Relaxed point defects in SnZr7O16 (P-1)

Each is one defect in a periodic cell, named by the atoms that it adds and removes. Nearby atoms may have rearranged, and its site needn't be the most stable one. Unless it was free, the lattice is the bulk crystal's, which may come from another functional.

One O vacancy (O63Sn4Zr28), relaxed in r2SCAN:
95
Lattice="-0.0452 7.3084 -7.3878 1.7063 -7.4902 -7.4601 -9.3882 -14.703 7.2935" pbc="T T T"
Zr 0.027 -1.085 -11.765
O 1.188 -2.674 -11.175
Zr -1.782 -6.595 -10.571
O -0.668 -4.674 -10.125
O -3.448 -7.622 -9.979
O 0.738 -0.224 -9.917
O -0.852 -6.623 -8.46
Zr -4.662 -8.117 -8.434
O -5.355 -10.147 -8.335
O -1.031 -2.735 -8.333
Sn -0.372 -0.716 -8.293
Zr -0.014 -4.614 -8.112
Zr -0.844 2.656 -8.063
O -3.864 -6.276 -7.608
O 0.354 1.091 -7.477
O -2.949 -8.672 -7.395
Zr -1.775 -10.272 -6.866
Sn -6.857 -14.158 -6.825
Zr -2.674 -2.84 -6.825
O -5.759 -12.178 -6.59
O -1.548 -4.802 -6.622
O -0.578 -8.342 -6.474
Zr -2.191 -6.862 -6.527
O -5.795 -8.283 -6.441
O -1.478 -0.951 -6.423
O -3.441 -11.274 -6.287
O -4.367 -3.861 -6.276
O 0.814 -3.919 -6.26
O -0.097 3.544 -6.222
O -7.614 -14.842 -4.96
O -3.386 -7.373 -4.971
O -6.251 -10.267 -4.824
O -1.071 -10.302 -4.839
O -1.96 -2.888 -4.795
Zr -4.673 -11.798 -4.709
Zr -5.56 -4.368 -4.682
Zr -0.393 -4.381 -4.66
O -6.166 -6.405 -4.568
O -1.038 -6.419 -4.648
O -1.925 0.979 -4.596
Zr -1.248 3.017 -4.643
O -5.25 -13.78 -4.476
Zr -5.124 -8.359 -4.384
Zr -0.797 -0.972 -4.363
O -3.912 -9.944 -3.875
O -4.794 -2.52 -3.87
O -8.101 -12.327 -3.758
O 0.365 -2.551 -3.792
O -2.928 -12.333 -3.711
O -3.829 -4.943 -3.694
Zr -6.909 -13.896 -3.189
Zr -2.613 -6.533 -3.133
O -1.55 -8.481 -2.956
Zr -6.455 -17.892 -2.906
O -5.779 -15.874 -2.928
Zr -7.342 -10.496 -2.852
Zr -2.205 -10.482 -2.889
O -6.683 -8.473 -2.887
Zr -3.117 -3.123 -2.854
O -2.4 -1.081 -2.877
O -5.78 -11.941 -2.72
O -1.499 -4.622 -2.71
O -6.639 -4.526 -2.739
O -4.326 -7.524 -2.556
O -0.088 -0.059 -2.507
O -7.591 -18.566 -1.306
O -8.511 -11.07 -1.298
O -3.351 -11.003 -1.268
O -7.052 -6.48 -1.182
O -4.267 -3.616 -1.245
O -6.216 -13.94 -1.121
O -1.899 -6.608 -1.09
Zr -5.562 -7.997 -0.968
Sn -1.282 -0.772 -1.002
O -6.19 -10.057 -0.883
O -1.928 -2.707 -0.943
Zr -5.078 -12.029 -0.701
Zr -5.969 -4.636 -0.656
O -8.05 -16.025 -0.056
O -9.037 -8.672 -0.125
O -4.728 -6.19 -0.149
O -3.84 -8.588 0.072
Zr -6.836 -17.586 0.542
Zr -7.781 -10.126 0.542
Sn -7.316 -14.178 0.759
O -6.661 -12.179 0.808
O -2.371 -4.735 0.793
O -6.765 -8.121 0.947
Zr -3.045 -6.761 0.879
O -8.458 -14.689 2.384
O -4.228 -7.254 2.465
O -7.091 -10.162 2.56
Zr -6.008 -8.219 2.964
O -8.912 -12.226 3.645
Zr -7.716 -13.78 4.218
